Relaxed point defects in InSc4N5 (R-3m)

Each is one defect in a periodic cell, named by the atoms that it adds and removes. Nearby atoms may have rearranged, and its site needn't be the most stable one. Unless it was free, the lattice is the bulk crystal's, which may come from another functional.

One N vacancy (In9N44Sc36, charge +3), relaxed in r2SCAN+rVV10:
89
Lattice="4.8074 8.3266 0 -4.8074 8.3266 0 0 3.7007 12.9905" pbc="T T T"
In 0.004 0.007 0.004
In -1.591 2.771 0.004
In 1.597 2.769 0.004
In 0.003 5.552 0.002
In -1.597 8.323 0.001
In 1.604 8.324 0.002
In -3.12 5.597 0.08
In 3.129 5.592 0.078
In 0 11.011 0.079
N -1.578 12.036 1.32
N 1.587 12.037 1.304
N 0.006 14.778 1.312
N 0.007 3.707 1.357
N -1.585 6.48 1.375
N 1.6 6.483 1.373
N -3.19 9.245 1.361
N 0.009 9.24 1.374
N 3.205 9.246 1.357
Sc -0.011 1.847 2.611
Sc -1.597 4.626 2.632
Sc 1.581 4.625 2.627
Sc -3.208 7.411 2.629
Sc -0.009 7.398 2.629
Sc 3.188 7.41 2.63
Sc -1.623 10.162 2.623
Sc 1.6 10.161 2.628
Sc -0.011 12.953 2.632
N -0.001 5.546 3.911
N -1.601 8.327 3.914
N 1.604 8.328 3.911
N -3.197 11.105 3.907
N 0.005 11.104 3.911
N 3.2 11.106 3.903
N -1.595 13.871 3.902
N 1.604 13.872 3.903
N 0.002 16.645 3.903
Sc -0.002 3.692 5.196
Sc -1.613 6.477 5.199
Sc 1.605 6.477 5.202
Sc -3.216 9.248 5.203
Sc 3.21 9.246 5.206
Sc -0.005 9.256 5.196
Sc -1.604 12.026 5.19
Sc 1.594 12.024 5.187
Sc -0.004 14.809 5.204
N 0.002 1.855 6.496
N -1.596 4.625 6.514
N -3.198 7.397 6.501
N 0.008 7.396 6.509
N -1.604 10.173 6.504
N 1.614 10.174 6.51
N -3.202 12.953 6.506
N 0.004 12.957 6.511
N -1.602 15.726 6.499
Sc -0.007 5.549 7.759
Sc -1.593 8.337 7.757
Sc 1.586 8.337 7.752
Sc -3.191 11.106 7.76
Sc -0.001 11.1 7.781
Sc 3.188 11.108 7.754
Sc -1.601 13.858 7.752
Sc 1.598 13.861 7.754
Sc 0.001 16.653 7.804
N 0.01 3.704 9.099
N -1.591 6.476 9.098
N 1.605 6.473 9.101
N -3.218 9.241 9.114
N 0.005 9.246 9.092
N 3.235 9.236 9.126
N -1.602 12.031 9.09
N 1.608 12.027 9.091
N 0.002 14.828 9.121
Sc -1.71 15.661 10.267
Sc 1.722 15.659 10.276
Sc 0.005 18.636 10.272
Sc 0.007 7.406 10.377
Sc -1.598 10.175 10.363
Sc 1.612 10.176 10.361
Sc 3.204 12.949 10.384
Sc -3.193 12.95 10.372
Sc 0.009 12.955 10.362
N 0 5.549 11.619
N -1.655 8.319 11.626
N 1.656 8.319 11.633
N -3.237 11.058 11.635
N -0.001 11.101 11.64
N 3.239 11.064 11.622
N -1.578 13.925 11.638
N 1.587 13.924 11.62

One N vacancy (In9N44Sc36, charge +1), relaxed in r2SCAN+rVV10:
89
Lattice="4.8074 8.3266 0 -4.8074 8.3266 0 0 3.7007 12.9905" pbc="T T T"
In -1.593 2.774 0.012
In 0.002 5.554 0.005
In -4.799 8.33 0.01
In -1.597 8.323 0.004
In 1.6 8.324 0.007
In -3.206 11.097 0.007
N 0.008 3.7 1.364
N -1.607 6.469 1.356
N 1.619 6.47 1.351
N 3.21 9.248 1.36
N -3.198 9.25 1.371
N 0.007 9.263 1.353
N -1.599 12.026 1.378
N 1.611 12.022 1.371
N 0.003 14.804 1.375
Sc -0.01 1.848 2.62
Sc -1.611 4.628 2.612
Sc 1.592 4.626 2.615
Sc -3.213 7.398 2.613
Sc -0.009 7.399 2.613
Sc 3.193 7.399 2.617
Sc -1.613 10.172 2.61
Sc 1.592 10.173 2.614
Sc -0.011 12.953 2.629
N 0.002 5.555 3.912
N -1.596 8.323 3.916
N 1.599 8.324 3.91
N -3.204 11.103 3.916
N 0.005 11.101 3.923
N 3.206 11.102 3.916
N -1.6 13.875 3.917
N 1.606 13.874 3.92
N 0 16.652 3.915
Sc -0.002 3.696 5.195
Sc -1.61 6.477 5.195
Sc 1.603 6.476 5.199
Sc -3.212 9.248 5.203
Sc 3.207 9.247 5.203
Sc -0.007 9.254 5.193
Sc -1.605 12.024 5.197
Sc 1.595 12.026 5.193
Sc -0.002 14.808 5.205
N 0.001 1.852 6.501
N -1.596 4.623 6.51
N -3.201 7.399 6.501
N 0.007 7.398 6.509
N -1.603 10.173 6.502
N 1.613 10.172 6.508
N -3.201 12.953 6.503
N 0.003 12.956 6.506
N -1.6 15.727 6.502
Sc -0.006 5.551 7.769
Sc -1.597 8.33 7.774
Sc 1.593 8.332 7.762
Sc -3.198 11.102 7.772
Sc 0 11.1 7.787
Sc 3.197 11.105 7.766
Sc -1.6 13.866 7.766
Sc 1.602 13.868 7.771
Sc 0.005 16.653 7.809
N 0.014 3.696 9.089
N -1.598 6.48 9.082
N 1.614 6.473 9.097
N -3.211 9.246 9.105
N 0.005 9.25 9.082
N 3.225 9.24 9.117
N -1.599 12.028 9.081
N 1.606 12.026 9.082
N 0.003 14.816 9.108
Sc -1.673 15.687 10.312
Sc 1.685 15.679 10.334
Sc -0.001 18.592 10.322
Sc 0.007 7.403 10.375
Sc -1.597 10.177 10.373
Sc 1.609 10.175 10.367
Sc 3.204 12.946 10.391
Sc -3.202 12.955 10.362
Sc 0.005 12.953 10.37
N -0.002 5.55 11.623
N -1.614 8.315 11.621
N 1.621 8.317 11.62
N -3.213 11.093 11.635
N 0.004 11.101 11.627
N 3.23 11.094 11.607
N -1.598 13.889 11.633
N 1.611 13.9 11.606
In -0.002 14.837 12.977
In -1.577 17.561 12.984
In 1.573 17.56 12.971

One N vacancy (In9N44Sc36, charge +2, atomic moments summing to 0.5 μB), relaxed in r2SCAN+rVV10:
89
Lattice="4.8074 8.3266 0 -4.8074 8.3266 0 0 3.7007 12.9905" pbc="T T T"
In -1.591 2.772 0.007
In 1.599 2.769 0.004
In -3.165 5.571 0.035
In 0.003 5.553 0.005
In 3.171 5.568 0.039
In -4.801 8.333 0.005
In -1.597 8.323 0.003
In 1.602 8.323 0.006
In 0 11.059 0.037
N -1.587 12.031 1.343
N 1.596 12.03 1.33
N 0.004 14.79 1.336
N 0.007 3.703 1.361
N -1.596 6.475 1.366
N 1.61 6.476 1.364
N -3.193 9.248 1.366
N 3.207 9.247 1.359
N 0.008 9.252 1.365
Sc -0.01 1.848 2.614
Sc -1.604 4.627 2.622
Sc 1.586 4.626 2.621
Sc -3.211 7.405 2.621
Sc -0.009 7.399 2.621
Sc 3.19 7.405 2.624
Sc -1.618 10.167 2.618
Sc 1.597 10.167 2.622
Sc -0.012 12.954 2.628
N 0 5.55 3.91
N -1.599 8.326 3.915
N 1.602 8.326 3.91
N -3.2 11.104 3.91
N 0.005 11.103 3.915
N 3.202 11.105 3.907
N -1.598 13.874 3.908
N 1.604 13.873 3.91
N 0.001 16.648 3.908
Sc -0.002 3.696 5.197
Sc -1.61 6.478 5.198
Sc 1.603 6.476 5.202
Sc -3.213 9.249 5.204
Sc 3.209 9.247 5.205
Sc -0.006 9.256 5.194
Sc -1.604 12.026 5.193
Sc 1.594 12.025 5.19
Sc -0.004 14.808 5.205
N 0.001 1.854 6.497
N -1.597 4.624 6.512
N -3.199 7.398 6.5
N 0.007 7.399 6.508
N -1.603 10.174 6.502
N 1.613 10.173 6.508
N -3.2 12.952 6.504
N 0.004 12.956 6.508
N -1.602 15.727 6.498
Sc -0.007 5.55 7.762
Sc -1.597 8.333 7.768
Sc 1.591 8.334 7.76
Sc -3.195 11.103 7.768
Sc 0 11.1 7.783
Sc 3.193 11.106 7.762
Sc -1.6 13.864 7.761
Sc 1.599 13.866 7.764
Sc 0.002 16.653 7.805
N 0.013 3.7 9.094
N -1.595 6.478 9.089
N 1.61 6.472 9.099
N -3.213 9.244 9.106
N 0.005 9.249 9.086
N 3.229 9.239 9.118
N -1.6 12.029 9.084
N 1.607 12.026 9.086
N 0.003 14.82 9.111
Sc -1.688 15.676 10.293
Sc 1.699 15.671 10.309
Sc 0.002 18.608 10.301
Sc 0.007 7.405 10.374
Sc -1.597 10.176 10.367
Sc 1.611 10.176 10.363
Sc 3.204 12.947 10.386
Sc -3.198 12.952 10.366
Sc 0.007 12.953 10.366
N 0 5.55 11.62
N -1.631 8.319 11.625
N 1.636 8.319 11.629
N -3.222 11.076 11.637
N 0.002 11.101 11.636
N 3.233 11.08 11.617
N -1.587 13.904 11.638
N 1.599 13.909 11.615

One Sc vacancy (In9N45Sc35, charge -3), relaxed in r2SCAN+rVV10:
89
Lattice="4.8074 8.3266 0 -4.8074 8.3266 0 0 3.7007 12.9905" pbc="T T T"
In 0.001 5.537 0.008
In -1.611 8.33 0.008
In 1.615 8.331 0.007
In 0.001 11.151 0.083
In -1.556 13.851 0.082
In 1.556 13.85 0.081
N -1.697 11.972 1.274
N 1.704 11.967 1.279
N -0.001 14.914 1.278
N 0.006 3.701 1.372
N -1.591 6.478 1.368
N 1.598 6.479 1.364
N -3.194 9.246 1.379
N 0.004 9.242 1.366
N 3.212 9.25 1.364
Sc -0.016 1.848 2.576
Sc -1.682 4.627 2.61
Sc 1.657 4.629 2.612
Sc -3.252 7.341 2.608
Sc 3.217 7.334 2.617
Sc -0.016 7.4 2.636
Sc -1.581 10.237 2.608
Sc 1.548 10.228 2.616
N 0 5.553 3.925
N -1.599 8.323 3.927
N 1.601 8.325 3.921
N -3.191 11.109 3.911
N 3.193 11.108 3.91
N 0 16.637 3.91
N 0.005 10.981 3.997
N -1.707 13.939 3.994
N 1.702 13.93 3.996
Sc -1.574 12.05 5.133
Sc 1.548 12.051 5.121
Sc -0.012 14.753 5.125
Sc -0.01 3.708 5.177
Sc -1.611 6.48 5.195
Sc 1.591 6.476 5.199
Sc -3.207 9.244 5.178
Sc -0.013 9.248 5.2
Sc 3.187 9.245 5.177
N 0.001 1.848 6.482
N -1.588 4.617 6.516
N 1.595 4.619 6.51
N -3.204 7.412 6.514
N 0.004 7.398 6.545
N 3.206 7.411 6.514
N -1.613 10.17 6.511
N 1.617 10.167 6.517
N 0 12.952 6.476
Sc -0.005 5.546 7.775
Sc -1.609 8.325 7.779
Sc 1.602 8.328 7.772
Sc -3.202 11.103 7.761
Sc -0.002 11.096 7.77
Sc 3.195 11.104 7.756
Sc -1.607 13.878 7.766
Sc 1.601 13.877 7.764
Sc -0.003 16.643 7.764
N 0.004 3.695 9.083
N -1.604 6.473 9.078
N 1.61 6.47 9.083
N 3.212 9.249 9.084
N -3.206 9.252 9.08
N 0.001 9.257 9.077
N -1.597 12.026 9.063
N 1.6 12.027 9.063
N 0.002 14.797 9.066
Sc 0.01 7.411 10.362
Sc -1.6 10.173 10.379
Sc 1.619 10.171 10.379
Sc -3.187 12.946 10.358
Sc 3.204 12.944 10.359
Sc 0.009 12.958 10.378
Sc -1.592 15.729 10.377
Sc 1.609 15.728 10.379
Sc 0.008 18.5 10.368
N -0.002 5.55 11.615
N -1.603 8.335 11.6
N 1.595 8.335 11.597
N -3.194 11.098 11.604
N -0.002 11.101 11.632
N 3.189 11.1 11.599
N -1.596 13.865 11.6
N 1.591 13.868 11.597
N -0.002 16.648 11.611
In 0.001 3.707 12.974
In -1.593 6.468 12.975
In 1.595 6.468 12.976

One In vacancy (In8N45Sc36, charge -3), relaxed in r2SCAN+rVV10:
89
Lattice="4.8074 8.3266 0 -4.8074 8.3266 0 0 3.7007 12.9905" pbc="T T T"
In 0.001 11.101 0.017
N 0.003 3.701 1.358
N -1.597 6.473 1.361
N 1.604 6.473 1.359
N 0.004 9.241 1.363
N -3.137 9.286 1.449
N 3.142 9.288 1.45
N -1.607 12.029 1.361
N 1.613 12.028 1.364
N 0.003 14.727 1.45
Sc -0.013 1.797 2.531
Sc -3.262 7.424 2.532
Sc 3.237 7.424 2.535
Sc -1.625 4.616 2.603
Sc 1.603 4.617 2.604
Sc -0.012 7.411 2.602
Sc -1.611 10.177 2.617
Sc 1.589 10.173 2.616
Sc -0.013 12.948 2.62
N 0.001 5.548 3.902
N -1.589 8.323 3.93
N 1.591 8.325 3.927
N -3.2 11.113 3.928
N 3.2 11.111 3.929
N -1.61 13.865 3.924
N 1.611 13.862 3.928
N -0.002 16.653 3.904
N 0.003 11.1 3.954
Sc -0.004 3.688 5.182
Sc -1.617 6.481 5.181
Sc 1.61 6.479 5.183
Sc -3.21 9.248 5.188
Sc -0.005 9.25 5.201
Sc 3.204 9.249 5.186
Sc -1.607 12.027 5.208
Sc 1.598 12.029 5.202
Sc -0.002 14.802 5.198
N 0.001 1.85 6.493
N -1.595 4.625 6.505
N 1.599 4.626 6.504
N 0.002 7.39 6.49
N -1.61 10.178 6.49
N 1.612 10.174 6.496
N -0.001 12.962 6.496
N -1.598 15.726 6.482
N 1.597 15.727 6.48
Sc 0.004 5.55 7.788
Sc -1.597 8.324 7.785
Sc 1.609 8.325 7.778
Sc -3.202 11.103 7.8
Sc 0.007 11.103 7.785
Sc 3.211 11.104 7.797
Sc -1.608 13.873 7.802
Sc 1.619 13.872 7.804
Sc 0.006 16.664 7.804
N -0.001 9.252 9.033
N 0.004 3.699 9.082
N -1.609 6.489 9.058
N 1.612 6.488 9.062
N -3.198 9.241 9.057
N 3.202 9.24 9.058
N -1.589 12.028 9.059
N 1.591 12.029 9.056
N 0.001 14.804 9.083
Sc 0.014 7.405 10.366
Sc -1.588 10.179 10.37
Sc 1.613 10.176 10.37
Sc 0.013 12.942 10.385
Sc -1.601 15.736 10.382
Sc 1.628 15.736 10.384
Sc -3.235 12.929 10.451
Sc 3.264 12.928 10.455
Sc 0.014 18.555 10.455
N -0.002 5.626 11.535
N -3.141 11.065 11.537
N 3.139 11.065 11.538
N -1.61 8.324 11.623
N 1.608 8.323 11.625
N -0.002 11.111 11.624
N -1.601 13.879 11.628
N 1.599 13.879 11.626
N -0.001 16.652 11.628
In -1.557 6.399 12.988
In 1.559 6.398 12.988
In -3.248 9.327 12.989
In 0.001 9.251 12.969
In -1.691 12.026 12.989
In 1.693 12.027 12.989
In -1.557 17.654 12.989

One interstitial N atom (In9N46Sc36, charge +1, atomic moments summing to 1.6 μB), loosely relaxed in r2SCAN+rVV10:
91
Lattice="4.8074 8.3266 0 -4.8074 8.3266 0 0 3.7007 12.9905" pbc="T T T"
In 0.019 5.532 0.018
In -4.796 8.321 0.01
In -1.577 8.313 0.016
In 1.626 8.319 0.015
In -3.195 11.093 0.011
In -1.58 13.863 0.01
N 1.082 12.318 1.046
N 0.042 3.68 1.385
N -1.597 6.431 1.376
N 1.617 6.47 1.381
N -3.17 9.232 1.363
N 3.24 9.225 1.389
N 0.043 9.271 1.377
N -1.614 12.016 1.378
N 0.004 14.817 1.384
N 2.085 11.757 1.566
Sc 0.016 1.835 2.637
Sc 1.621 4.606 2.62
Sc -3.199 7.383 2.626
Sc 0.008 7.393 2.622
Sc 3.227 7.388 2.615
Sc -1.587 10.174 2.623
Sc -1.475 4.678 2.748
Sc 1.62 10.036 2.737
Sc -0.084 12.999 2.733
N 0.04 5.552 3.941
N -1.582 8.313 3.918
N 1.618 8.292 3.943
N -3.178 11.087 3.93
N 0.032 11.094 3.912
N -1.6 13.873 3.94
N 1.625 13.852 3.912
N 0.026 16.635 3.931
N 3.261 11.07 3.979
Sc 0.032 3.673 5.24
Sc -1.584 6.483 5.242
Sc 1.624 6.467 5.229
Sc -3.182 9.238 5.209
Sc 0.003 9.233 5.233
Sc 3.244 9.236 5.238
Sc -1.593 12.005 5.233
Sc 1.632 12.008 5.222
Sc 0.022 14.805 5.239
N -1.582 4.62 6.506
N -3.183 7.387 6.506
N 0.012 7.396 6.503
N -4.782 10.161 6.513
N -1.577 10.165 6.501
N 1.616 10.162 6.505
N -3.179 12.94 6.509
N 0.021 12.939 6.502
N -1.58 15.713 6.508
Sc 0.017 5.542 7.79
Sc -1.585 8.319 7.804
Sc 1.62 8.323 7.793
Sc -3.183 11.086 7.788
Sc 0.024 11.092 7.787
Sc 3.22 11.091 7.791
Sc -1.576 13.867 7.787
Sc 1.623 13.865 7.794
Sc 0.025 16.645 7.793
N 0.009 3.694 9.066
N -1.586 6.468 9.087
N 1.615 6.474 9.067
N -3.183 9.246 9.08
N 0.016 9.245 9.087
N 3.212 9.249 9.07
N -1.578 12.015 9.076
N 1.618 12.017 9.087
N 0.017 14.788 9.082
Sc -3.185 12.947 10.339
Sc -1.593 15.736 10.347
Sc 0.034 7.402 10.359
Sc -1.563 10.179 10.355
Sc 1.627 10.169 10.394
Sc 0.025 12.928 10.352
Sc 3.227 12.933 10.359
Sc 1.615 15.725 10.374
Sc 0.003 18.502 10.351
N 0.043 5.524 11.594
N -1.599 8.315 11.646
N 1.609 8.315 11.628
N -3.194 11.145 11.587
N 0.006 11.097 11.636
N 3.217 11.101 11.627
N -1.636 13.844 11.583
N 1.615 13.877 11.644
N -0.027 16.669 11.553
In -3.192 9.399 12.847
In -0.124 14.713 12.844
In -1.475 6.404 12.886

One interstitial N atom (In9N46Sc36, charge +3), loosely relaxed in r2SCAN+rVV10:
91
Lattice="4.8074 8.3266 0 -4.8074 8.3266 0 0 3.7007 12.9905" pbc="T T T"
In 0.006 11.099 0.002
N -1.485 6.407 1.292
N 0.023 3.685 1.368
N 1.625 6.458 1.359
N -3.187 9.223 1.369
N 0.012 9.237 1.358
N 3.238 9.233 1.404
N -1.597 12.028 1.359
N 1.618 12.026 1.358
N 0.034 14.812 1.379
Sc -2.971 7.266 2.379
Sc 0.013 1.958 2.514
Sc 3.097 7.325 2.517
Sc -1.58 4.597 2.602
Sc 1.612 4.613 2.626
Sc 0.035 7.39 2.61
Sc -1.594 10.171 2.609
Sc 1.603 10.173 2.617
Sc 0.004 12.941 2.612
N 0.45 16.39 3.599
N 0.006 5.545 3.897
N -1.588 8.319 3.889
N 1.585 8.33 3.918
N -3.224 11.075 3.908
N -0.013 11.105 3.914
N 3.185 11.112 3.924
N -1.592 13.902 3.913
N 1.616 13.86 3.897
N -0.416 16.878 4.212
Sc -0.012 3.712 5.217
Sc -1.61 6.479 5.199
Sc 1.586 6.483 5.218
Sc -0.036 9.26 5.218
Sc -1.618 12.035 5.206
Sc 1.577 12.053 5.218
Sc -3.115 9.319 5.3
Sc -0.014 14.697 5.3
Sc 2.989 9.381 5.385
N 1.591 4.63 6.495
N -0.02 7.413 6.499
N 3.179 7.418 6.504
N -1.623 10.185 6.489
N 1.515 10.226 6.544
N 4.781 10.179 6.489
N -0.02 12.966 6.49
N 3.187 12.96 6.499
N 1.574 15.744 6.459
Sc -0.008 5.56 7.782
Sc -1.605 8.323 7.819
Sc 1.564 8.323 7.841
Sc -3.212 11.124 7.816
Sc -0.019 11.116 7.824
Sc 3.193 11.143 7.841
Sc -1.623 13.881 7.814
Sc 1.614 13.889 7.815
Sc -0.01 16.662 7.79
N -0.01 3.702 9.077
N -1.612 6.482 9.073
N 1.595 6.484 9.077
N -3.219 9.259 9.077
N -0.02 9.256 9.08
N 3.194 9.262 9.083
N -1.626 12.038 9.075
N 1.597 12.041 9.077
N -0.007 14.807 9.076
Sc 0 7.4 10.385
Sc -1.599 10.177 10.378
Sc 1.611 10.184 10.382
Sc -3.204 12.958 10.387
Sc 0.012 12.962 10.373
Sc 3.215 12.964 10.393
Sc -1.59 15.735 10.37
Sc 1.608 15.729 10.368
Sc 0.005 18.507 10.38
N -0.003 5.557 11.63
N -1.602 8.316 11.61
N 1.604 8.324 11.62
N -3.204 11.101 11.63
N 0.006 11.106 11.606
N 3.199 11.104 11.636
N -1.603 13.884 11.615
N 1.596 13.878 11.623
N -0.004 16.651 11.62
In -3.194 9.216 12.928
In 0.033 9.236 12.941
In -1.564 12.039 12.926
In -4.801 12.025 12.981
In 1.61 12.036 12.973
In -3.181 14.8 12.962
In 3.197 14.792 12.975
In -1.589 17.563 12.96

One interstitial N atom (In9N46Sc36, charge -1), loosely relaxed in r2SCAN+rVV10:
91
Lattice="4.8074 8.3266 0 -4.8074 8.3266 0 0 3.7007 12.9905" pbc="T T T"
In 1.557 2.751 0.015
In -0.04 5.524 0.014
In 3.17 5.531 0.004
In 4.764 8.305 0.004
In 3.154 11.072 0.012
In 1.563 13.849 0.002
N -0.13 9.177 1.277
N 3.145 9.178 1.289
N 1.508 12.007 1.293
N -0.057 3.666 1.412
N -1.661 6.416 1.387
N 1.558 6.436 1.361
N -3.286 9.23 1.385
N -1.66 12.006 1.361
N -0.04 14.779 1.376
Sc 1.371 10.05 2.46
Sc 1.566 4.612 2.644
Sc -0.057 7.337 2.638
Sc -3.248 7.388 2.617
Sc 3.149 7.388 2.608
Sc -1.695 10.169 2.638
Sc -0.045 12.918 2.608
Sc -0.085 1.855 2.666
Sc -1.643 4.579 2.653
N 2.708 10.808 3.567
N 0.025 5.592 3.948
N -1.647 8.302 3.92
N 1.518 8.257 3.885
N -0.105 11.066 3.885
N 1.592 13.835 3.92
N -1.606 13.877 3.918
N -0.042 16.666 3.925
N -3.154 11.108 3.95
N 3.631 11.352 4.295
Sc -1.607 6.47 5.228
Sc 1.609 6.514 5.205
Sc -0.021 9.244 5.19
Sc -3.215 9.255 5.226
Sc 3.19 9.275 5.191
Sc -1.567 12.016 5.202
Sc 1.632 11.997 5.179
Sc -0.008 14.795 5.204
Sc 0.175 3.805 5.353
N 0.002 7.414 6.511
N -1.59 10.173 6.513
N 1.62 10.185 6.473
N 0.023 12.953 6.5
N -1.59 15.748 6.499
N 1.601 15.728 6.502
N -1.572 4.684 6.588
N -4.742 10.172 6.588
N -3.127 12.996 6.58
Sc 0.004 5.572 7.822
Sc -1.595 8.328 7.796
Sc 1.604 8.331 7.786
Sc -3.184 11.095 7.82
Sc 0.01 11.102 7.781
Sc 3.227 11.115 7.793
Sc -1.586 13.888 7.787
Sc 1.619 13.871 7.78
Sc 0.001 16.668 7.784
N 0.009 3.705 9.102
N -1.599 6.49 9.105
N 1.606 6.493 9.095
N -3.188 9.244 9.106
N 0.005 9.252 9.077
N 3.197 9.252 9.075
N -1.585 12.021 9.098
N 1.602 12.02 9.077
N 0.005 14.804 9.098
Sc -0.002 7.397 10.388
Sc -1.596 10.168 10.379
Sc 1.604 10.167 10.368
Sc -0.001 12.948 10.364
Sc 3.202 12.948 10.378
Sc -3.201 12.953 10.378
Sc -1.605 15.724 10.366
Sc 1.6 15.72 10.366
Sc -0.002 18.496 10.377
N -0.018 5.545 11.628
N -1.613 8.314 11.64
N 1.579 8.315 11.639
N -3.226 11.092 11.637
N -0.02 11.077 11.618
N 3.186 11.08 11.604
N -1.634 13.87 11.615
N 1.58 13.86 11.606
N -0.033 16.654 11.61
In 1.559 11.981 12.949
In -0.061 14.789 12.945
In -1.661 11.992 12.982

One interstitial N atom (In9N46Sc36, charge -3), loosely relaxed in r2SCAN+rVV10:
91
Lattice="4.8074 8.3266 0 -4.8074 8.3266 0 0 3.7007 12.9905" pbc="T T T"
In -0.005 5.559 0.016
In -1.597 8.33 0.035
In 4.791 8.335 0.037
In -3.198 11.095 0.016
In -1.597 13.88 0.013
In 1.6 13.862 0.038
N 1.621 10.183 0.41
N 0.022 3.712 1.371
N -1.605 6.477 1.37
N 1.603 6.462 1.367
N -3.204 9.251 1.374
N -1.612 12.035 1.37
N -0.001 14.803 1.374
N -0.215 9.131 1.587
N 3.429 9.126 1.623
N 1.602 12.278 1.614
Sc 1.608 10.179 2.494
Sc -3.223 7.403 2.634
Sc 0.002 1.849 2.661
Sc -1.617 4.64 2.662
Sc 1.594 4.628 2.655
Sc -0.023 7.414 2.663
Sc 3.201 7.399 2.656
Sc -1.608 10.159 2.66
Sc -0.001 12.958 2.655
N 1.598 8.304 3.941
N 0.02 5.54 3.958
N -1.638 8.307 3.988
N -3.205 11.122 3.966
N -0.021 11.117 3.953
N 3.223 11.117 3.957
N -1.619 13.869 3.972
N 1.602 13.922 3.997
N 0.038 16.63 3.995
Sc -0.011 3.7 5.223
Sc -1.611 6.478 5.213
Sc 1.593 6.482 5.213
Sc -3.211 9.251 5.22
Sc 0.006 9.256 5.192
Sc 3.191 9.255 5.196
Sc -1.61 12.026 5.207
Sc 1.597 12.017 5.19
Sc -0.005 14.806 5.211
N 1.602 4.634 6.507
N 0.012 7.413 6.506
N 3.187 7.411 6.501
N -1.592 10.174 6.505
N 1.598 10.164 6.477
N 4.798 10.176 6.496
N 0.002 12.945 6.515
N 3.202 12.953 6.518
N 1.608 15.723 6.541
Sc 0.003 5.553 7.774
Sc -1.6 8.328 7.77
Sc 1.603 8.325 7.766
Sc -3.203 11.101 7.772
Sc -0.001 11.101 7.776
Sc 3.2 11.097 7.775
Sc -1.604 13.879 7.779
Sc 1.593 13.874 7.773
Sc -0.004 16.65 7.772
N -1.528 6.517 9.008
N 1.605 11.939 8.998
N -0.075 14.845 9
N 0.024 3.681 9.052
N 1.601 6.477 9.083
N 0.006 9.25 9.086
N -3.21 9.286 9.057
N 3.207 9.253 9.082
N -1.636 12.008 9.051
Sc 0.009 7.402 10.339
Sc 1.61 10.17 10.338
Sc 0.003 12.947 10.29
Sc 3.202 12.96 10.297
Sc -1.6 15.729 10.343
Sc 1.615 15.719 10.299
Sc -1.605 10.175 10.362
Sc -3.204 12.944 10.368
Sc 0.016 18.509 10.37
N 1.588 13.869 11.011
N 0.007 5.545 11.619
N -1.607 8.337 11.617
N 1.597 8.326 11.628
N -3.208 11.102 11.624
N -0.013 11.097 11.612
N 3.21 11.099 11.618
N -1.611 13.873 11.61
N -0.003 16.657 11.615
In -1.485 6.547 12.947
In 1.592 11.912 12.941
In -0.101 14.851 12.952

One interstitial N atom (In9N46Sc36, charge +2, atomic moments summing to 0.7 μB), loosely relaxed in r2SCAN+rVV10:
91
Lattice="4.8074 8.3266 0 -4.8074 8.3266 0 0 3.7007 12.9905" pbc="T T T"
N -1.491 6.405 1.29
N 0.039 14.771 1.328
N 0.028 3.682 1.372
N 1.65 6.467 1.373
N -3.185 9.224 1.366
N 0.015 9.237 1.354
N 3.243 9.235 1.403
N -1.597 12.016 1.36
N 1.626 12.015 1.361
Sc -2.985 7.272 2.388
Sc 0.013 1.948 2.53
Sc -1.577 4.597 2.603
Sc 1.618 4.625 2.627
Sc 0.044 7.398 2.623
Sc 3.152 7.356 2.563
Sc -1.593 10.164 2.615
Sc 1.595 10.168 2.625
Sc 0.004 12.937 2.605
N 0.466 16.389 3.604
N 0.007 5.539 3.902
N -1.548 8.313 3.891
N 1.554 8.335 3.926
N -3.223 11.076 3.909
N -0.011 11.109 3.917
N 3.182 11.114 3.928
N -1.588 13.9 3.912
N 1.617 13.858 3.895
N -0.43 16.887 4.228
Sc -0.014 3.71 5.223
Sc -1.608 6.483 5.194
Sc 1.585 6.487 5.215
Sc -0.048 9.252 5.208
Sc -1.624 12.025 5.207
Sc 1.573 12.052 5.22
Sc -3.163 9.292 5.259
Sc -0.015 14.709 5.288
Sc 2.99 9.377 5.375
N 1.591 4.633 6.497
N -0.02 7.411 6.504
N 3.176 7.419 6.507
N -1.641 10.181 6.482
N 4.777 10.212 6.533
N -0.022 12.97 6.486
N 3.186 12.964 6.5
N 1.57 15.744 6.46
N 1.517 10.23 6.55
Sc -0.013 5.565 7.781
Sc -1.613 8.327 7.804
Sc 1.56 8.328 7.837
Sc -3.222 11.115 7.803
Sc -0.024 11.115 7.814
Sc 3.197 11.141 7.835
Sc -1.625 13.879 7.81
Sc 1.612 13.889 7.811
Sc -0.014 16.673 7.787
N -0.013 3.714 9.087
N -1.615 6.483 9.071
N 1.593 6.485 9.077
N -3.215 9.259 9.079
N -0.022 9.258 9.078
N 3.189 9.262 9.085
N -1.622 12.043 9.08
N 1.592 12.047 9.081
N -0.007 14.806 9.073
Sc -0.002 7.401 10.383
Sc -1.6 10.18 10.373
Sc 1.611 10.187 10.382
Sc -3.207 12.954 10.38
Sc 0.012 12.961 10.37
Sc 3.215 12.962 10.391
Sc -1.589 15.736 10.367
Sc 1.605 15.73 10.363
Sc 0.004 18.507 10.377
N -0.002 5.558 11.634
N -1.599 8.317 11.608
N 1.602 8.324 11.62
N -3.202 11.104 11.62
N 0.007 11.106 11.606
N 3.198 11.108 11.625
N -1.604 13.883 11.616
N 1.599 13.878 11.624
N -0.005 16.644 11.607
In -1.561 12.033 12.93
In 1.612 17.537 12.926
In 0.04 9.24 12.952
In -4.799 12.015 12.983
In 1.615 12.029 12.981
In -3.18 14.8 12.964
In 0.01 14.796 12.989
In 3.201 14.792 12.976
In -1.583 17.565 12.967
